Relaxed structures from a DFT study of these cases:
- the reaction AlCl2* + F* + HCl(g) → AlCl3* + HF(g) at a top Al atom (originally bonded to 3 N and 3 F) on AlN(0001), with three F for every four top Al atoms
- the reaction AlCl2* + F* + SiCl4(g) → AlCl3* + SiFCl3(g) at a top Al atom (originally bonded to 3 N and 3 F) on AlN(0001), with three F for every four top Al atoms
- a top Al atom (originally bonded to 3 N and 3 F) carrying 2 Cl (the surface has 2 F fewer) on AlN(0001), with three F for every four top Al atoms
- a top Al atom (originally bonded to 3 N and 3 F) carrying 3 Cl (the surface has 3 F fewer) on AlN(0001), with three F for every four top Al atoms

They can include metastable forms and reference structures, such as a clean host or a free molecule. Learned potentials proposed many of the starting structures, and made any amorphous part.

A slab (Al64Cl3F9H12N64), relaxed in r2SCAN+rVV10 with the first 76 atoms held:
152
Lattice="12.415 0 0 -6.2075 10.7517 0 0 0 30" pbc="T T F"
H 1.543 0.901 6
H 4.665 0.901 6
H 7.751 0.901 6
H 10.872 0.901 6
H 0 3.574 6
H 6.208 3.574 6
H -1.561 6.277 6
H 1.561 6.277 6
H 4.647 6.277 6
H 7.768 6.277 6
H -3.103 8.949 6
H 3.104 8.949 6
N 1.554 0.895 7.023
N 4.654 0.895 7.023
N 7.761 0.895 7.023
N 10.862 0.895 7.023
N 0 3.586 7.022
N 3.104 3.584 7.022
N 6.208 3.586 7.022
N 9.311 3.584 7.022
N -1.55 6.271 7.023
N 1.55 6.271 7.023
N 4.658 6.271 7.023
N 7.758 6.271 7.023
N -3.104 8.962 7.022
N 0 8.96 7.022
N 3.104 8.962 7.022
N 6.208 8.96 7.022
Al 0 1.792 7.617
Al 6.208 1.792 7.617
Al 3.104 1.865 7.586
Al 9.311 1.865 7.586
Al -1.615 4.443 7.586
Al 1.616 4.443 7.586
Al 4.592 4.443 7.586
Al 7.823 4.443 7.586
Al -3.104 7.168 7.617
Al 0 7.241 7.586
Al 3.104 7.168 7.617
Al 6.208 7.241 7.586
Al -4.719 9.819 7.586
Al -1.488 9.819 7.586
Al 1.488 9.819 7.586
Al 4.719 9.819 7.586
N 0 1.792 9.481
N 3.104 1.792 9.481
N 6.207 1.792 9.481
N 9.311 1.792 9.481
N -1.552 4.48 9.481
N 1.552 4.48 9.481
N 4.656 4.48 9.481
N 7.759 4.48 9.481
N -3.104 7.168 9.481
N 0 7.168 9.481
N 3.104 7.168 9.481
N 6.207 7.168 9.481
N -4.656 9.856 9.481
N -1.552 9.856 9.481
N 1.552 9.856 9.481
N 4.656 9.856 9.481
Al 1.552 0.896 10.069
Al 4.656 0.896 10.069
Al 7.759 0.896 10.069
Al 10.863 0.896 10.069
Al 0 3.584 10.069
Al 3.104 3.584 10.069
Al 6.207 3.584 10.069
Al 9.311 3.584 10.069
Al -1.552 6.272 10.069
Al 1.552 6.272 10.069
Al 4.656 6.272 10.069
Al 7.759 6.272 10.069
Al -3.104 8.96 10.069
Al 0 8.96 10.069
Al 3.104 8.96 10.069
Al 6.208 8.96 10.069
N 1.533 0.88 11.944
N 7.75 0.92 11.944
N 10.853 0.904 11.95
N 0.001 3.567 11.95
N 3.113 3.574 11.932
N -1.532 6.268 11.944
N 4.653 6.273 11.937
N 7.766 6.286 11.931
N 3.09 8.954 11.931
N 4.664 0.88 11.989
N 6.212 3.596 11.951
N 9.323 3.592 11.951
N 1.565 6.262 11.95
N -3.092 8.971 11.99
N -0.018 8.963 11.991
N 6.192 8.956 11.951
Al 3.083 1.786 12.538
Al -3.088 7.153 12.547
Al 1.556 9.877 12.539
Al -0.008 1.78 12.589
Al 6.209 1.816 12.583
Al 9.306 1.806 12.582
Al -1.538 4.478 12.582
Al 1.561 4.453 12.551
Al 4.648 4.488 12.55
Al 7.779 4.5 12.55
Al 0.02 7.155 12.576
Al 3.114 7.17 12.557
Al 6.204 7.158 12.55
Al -4.678 9.845 12.575
Al 4.628 9.862 12.551
Al -1.552 9.856 12.677
N 3.039 1.783 14.384
N 1.585 4.419 14.417
N 4.647 4.505 14.425
N 7.795 4.539 14.415
N -3.064 7.116 14.391
N 6.191 7.147 14.425
N 3.129 7.164 14.428
N 1.576 9.917 14.385
N 4.585 9.858 14.416
N -0.014 1.76 14.476
N 9.292 1.82 14.471
N 6.206 1.878 14.476
N -1.516 4.483 14.471
N 0.076 7.126 14.471
N -4.73 9.812 14.469
N -1.553 9.856 14.783
Al 6.227 3.707 15.011
Al 1.648 6.194 15.014
Al 6.092 8.916 15.009
Al 1.54 0.861 15.056
Al 7.739 0.924 15.058
Al 10.829 0.889 15.068
Al 4.612 1.079 15.117
Al 0.023 3.558 15.068
Al 3.167 3.554 15.093
Al 9.323 3.617 15.065
Al -1.515 6.276 15.058
Al 4.656 6.272 15.131
Al 7.753 6.341 15.096
Al -3.243 8.835 15.118
Al 0.178 8.904 15.113
Al 3.045 8.921 15.097
F 4.377 2.462 16.345
F -4.323 7.948 16.348
F 1.49 8.414 16.345
F 1.938 0.664 16.676
F 7.391 0.687 16.683
F 10.807 0.701 16.72
F 0.198 3.632 16.72
F 9.173 3.734 16.717
F -1.537 6.7 16.682
Cl 6.348 5.198 16.87
Cl 2.878 5.346 16.871
Cl 4.741 8.275 16.87

A slab (Al64Cl3F9H12N64), relaxed in r2SCAN+rVV10 with the first 76 atoms held:
152
Lattice="12.415 0 0 -6.2075 10.7517 0 0 0 30" pbc="T T F"
H 1.543 0.901 6
H 4.665 0.901 6
H 7.751 0.901 6
H 10.872 0.901 6
H 0 3.574 6
H 6.208 3.574 6
H -1.561 6.277 6
H 1.561 6.277 6
H 4.647 6.277 6
H 7.768 6.277 6
H -3.103 8.949 6
H 3.104 8.949 6
N 1.554 0.895 7.023
N 4.654 0.895 7.023
N 7.761 0.895 7.023
N 10.862 0.895 7.023
N 0 3.586 7.022
N 3.104 3.584 7.022
N 6.208 3.586 7.022
N 9.311 3.584 7.022
N -1.55 6.271 7.023
N 1.55 6.271 7.023
N 4.658 6.271 7.023
N 7.758 6.271 7.023
N -3.104 8.962 7.022
N 0 8.96 7.022
N 3.104 8.962 7.022
N 6.208 8.96 7.022
Al 0 1.792 7.617
Al 6.208 1.792 7.617
Al 3.104 1.865 7.586
Al 9.311 1.865 7.586
Al -1.615 4.443 7.586
Al 1.616 4.443 7.586
Al 4.592 4.443 7.586
Al 7.823 4.443 7.586
Al -3.104 7.168 7.617
Al 0 7.241 7.586
Al 3.104 7.168 7.617
Al 6.208 7.241 7.586
Al -4.719 9.819 7.586
Al -1.488 9.819 7.586
Al 1.488 9.819 7.586
Al 4.719 9.819 7.586
N 0 1.792 9.481
N 3.104 1.792 9.481
N 6.207 1.792 9.481
N 9.311 1.792 9.481
N -1.552 4.48 9.481
N 1.552 4.48 9.481
N 4.656 4.48 9.481
N 7.759 4.48 9.481
N -3.104 7.168 9.481
N 0 7.168 9.481
N 3.104 7.168 9.481
N 6.207 7.168 9.481
N -4.656 9.856 9.481
N -1.552 9.856 9.481
N 1.552 9.856 9.481
N 4.656 9.856 9.481
Al 1.552 0.896 10.069
Al 4.656 0.896 10.069
Al 7.759 0.896 10.069
Al 10.863 0.896 10.069
Al 0 3.584 10.069
Al 3.104 3.584 10.069
Al 6.207 3.584 10.069
Al 9.311 3.584 10.069
Al -1.552 6.272 10.069
Al 1.552 6.272 10.069
Al 4.656 6.272 10.069
Al 7.759 6.272 10.069
Al -3.104 8.96 10.069
Al 0 8.96 10.069
Al 3.104 8.96 10.069
Al 6.208 8.96 10.069
N 1.557 0.919 11.948
N 10.873 0.903 11.948
N -0.007 3.588 11.943
N 6.203 3.568 11.948
N 9.321 3.57 11.938
N -1.573 6.267 11.934
N 1.557 6.283 11.925
N 4.652 6.271 11.938
N 7.75 6.272 11.935
N 6.216 8.958 11.935
N 4.655 0.879 12.007
N 7.754 0.893 11.965
N 3.101 3.59 11.957
N -3.091 8.958 11.976
N -0.007 8.969 11.98
N 3.114 8.959 11.953
Al 1.535 4.499 12.543
Al 4.656 4.487 12.544
Al 7.774 4.47 12.507
Al -0.01 7.151 12.524
Al -4.66 9.875 12.541
Al 0.002 1.805 12.587
Al 3.103 1.806 12.605
Al 6.211 1.786 12.61
Al 9.316 1.784 12.582
Al -1.556 4.48 12.571
Al -3.119 7.155 12.563
Al 3.107 7.162 12.558
Al 6.195 7.171 12.551
Al 1.566 9.851 12.585
Al 4.679 9.864 12.557
Al -1.553 9.837 12.673
N 1.52 4.542 14.405
N 4.668 4.494 14.431
N 7.788 4.467 14.358
N -3.165 7.117 14.443
N -0.028 7.101 14.363
N 3.121 7.153 14.428
N 6.18 7.154 14.426
N -4.675 9.907 14.39
N 4.717 9.86 14.425
N 0.005 1.828 14.465
N 6.222 1.823 14.518
N 9.319 1.779 14.462
N 3.104 1.863 14.513
N -1.567 4.491 14.453
N 1.605 9.827 14.483
N -1.554 9.783 14.696
Al 9.318 3.575 15.046
Al 3.069 3.697 14.989
Al 6.242 3.653 14.966
Al 7.688 6.224 15.002
Al -1.575 6.279 15.037
Al 3.205 8.925 15.022
Al 1.543 0.921 15.077
Al 7.785 0.883 15.114
Al 10.886 0.898 15.075
Al -0.007 3.621 15.061
Al 1.557 6.343 15.088
Al 4.647 6.277 15.148
Al 0.126 8.811 15.091
Al -3.27 8.88 15.086
Al 6.263 8.919 15.096
Al 4.653 0.935 15.189
F 1.234 7.903 16.322
F -4.581 8.334 16.313
F -1.552 6.773 16.645
F 1.634 0.658 16.716
F 10.877 0.712 16.722
F 9.14 3.723 16.691
F 0.134 3.789 16.708
F 7.68 0.677 16.758
F 4.66 1.235 16.822
Cl 6.444 5.229 16.837
Cl 3.005 5.155 16.864
Cl 4.596 8.235 16.868

A slab (Al64Cl3F9H12N64), relaxed in r2SCAN+rVV10 with the first 76 atoms held:
152
Lattice="12.415 0 0 -6.2075 10.7517 0 0 0 30" pbc="T T F"
H 1.543 0.901 6
H 4.665 0.901 6
H 7.751 0.901 6
H 10.872 0.901 6
H 0 3.574 6
H 6.208 3.574 6
H -1.561 6.277 6
H 1.561 6.277 6
H 4.647 6.277 6
H 7.768 6.277 6
H -3.103 8.949 6
H 3.104 8.949 6
N 1.554 0.895 7.023
N 4.654 0.895 7.023
N 7.761 0.895 7.023
N 10.862 0.895 7.023
N 0 3.586 7.022
N 3.104 3.584 7.022
N 6.208 3.586 7.022
N 9.311 3.584 7.022
N -1.55 6.271 7.023
N 1.55 6.271 7.023
N 4.658 6.271 7.023
N 7.758 6.271 7.023
N -3.104 8.962 7.022
N 0 8.96 7.022
N 3.104 8.962 7.022
N 6.208 8.96 7.022
Al 0 1.792 7.617
Al 6.208 1.792 7.617
Al 3.104 1.865 7.586
Al 9.311 1.865 7.586
Al -1.615 4.443 7.586
Al 1.616 4.443 7.586
Al 4.592 4.443 7.586
Al 7.823 4.443 7.586
Al -3.104 7.168 7.617
Al 0 7.241 7.586
Al 3.104 7.168 7.617
Al 6.208 7.241 7.586
Al -4.719 9.819 7.586
Al -1.488 9.819 7.586
Al 1.488 9.819 7.586
Al 4.719 9.819 7.586
N 0 1.792 9.481
N 3.104 1.792 9.481
N 6.207 1.792 9.481
N 9.311 1.792 9.481
N -1.552 4.48 9.481
N 1.552 4.48 9.481
N 4.656 4.48 9.481
N 7.759 4.48 9.481
N -3.104 7.168 9.481
N 0 7.168 9.481
N 3.104 7.168 9.481
N 6.207 7.168 9.481
N -4.656 9.856 9.481
N -1.552 9.856 9.481
N 1.552 9.856 9.481
N 4.656 9.856 9.481
Al 1.552 0.896 10.069
Al 4.656 0.896 10.069
Al 7.759 0.896 10.069
Al 10.863 0.896 10.069
Al 0 3.584 10.069
Al 3.104 3.584 10.069
Al 6.207 3.584 10.069
Al 9.311 3.584 10.069
Al -1.552 6.272 10.069
Al 1.552 6.272 10.069
Al 4.656 6.272 10.069
Al 7.759 6.272 10.069
Al -3.104 8.96 10.069
Al 0 8.96 10.069
Al 3.104 8.96 10.069
Al 6.208 8.96 10.069
N -0.007 3.599 11.944
N 3.119 3.579 11.941
N 6.208 3.56 11.943
N 9.32 3.568 11.933
N -1.581 6.277 11.92
N 1.559 6.279 11.914
N 4.643 6.275 11.942
N 7.739 6.268 11.933
N 6.216 8.964 11.946
N 1.549 0.926 11.964
N 4.659 0.873 11.999
N 7.759 0.886 11.972
N 10.882 0.909 11.963
N -3.101 8.961 11.976
N -0.003 8.971 11.971
N 3.114 8.953 11.972
Al -1.567 4.498 12.542
Al 1.562 4.496 12.508
Al 4.667 4.486 12.527
Al 7.772 4.466 12.499
Al -0.007 7.152 12.507
Al 0.002 1.829 12.611
Al 3.113 1.799 12.598
Al 6.212 1.778 12.607
Al 9.317 1.784 12.585
Al -3.129 7.155 12.555
Al 3.088 7.15 12.592
Al 6.188 7.175 12.55
Al 1.56 9.842 12.606
Al -4.658 9.88 12.568
Al 4.678 9.866 12.577
Al -1.552 9.828 12.667
N 1.593 4.51 14.348
N -0.028 7.097 14.322
N -1.593 4.536 14.415
N 4.696 4.494 14.407
N 7.787 4.452 14.351
N -3.195 7.1 14.423
N 6.164 7.157 14.429
N -4.665 9.924 14.433
N 3.128 1.847 14.504
N 6.222 1.811 14.519
N 9.321 1.789 14.469
N 0.004 1.92 14.528
N 3.072 7.116 14.477
N 1.59 9.813 14.52
N 4.715 9.871 14.457
N -1.555 9.772 14.656
Al 6.247 3.641 14.953
Al 9.325 3.591 15.021
Al 3.116 3.676 14.959
Al 0.007 3.786 14.978
Al 7.672 6.212 14.983
Al -1.566 6.339 15.048
Al 3.192 8.902 15.038
Al 7.786 0.878 15.12
Al 10.886 0.923 15.098
Al 1.553 0.955 15.092
Al 4.63 6.267 15.128
Al -3.238 8.849 15.121
Al 0.089 8.773 15.112
Al 6.271 8.917 15.113
Al 4.66 0.897 15.168
Al 1.454 6.266 15.18
F 0.151 5.117 16.28
F -4.592 8.33 16.329
F 1.177 7.844 16.354
F -1.624 7.384 16.454
F 9.324 3.845 16.671
F 1.587 0.847 16.751
F 7.742 0.778 16.776
F 10.905 0.789 16.752
F 4.658 1.082 16.818
Cl 6.495 5.206 16.836
Cl 3.106 4.953 16.898
Cl 4.58 8.208 16.887
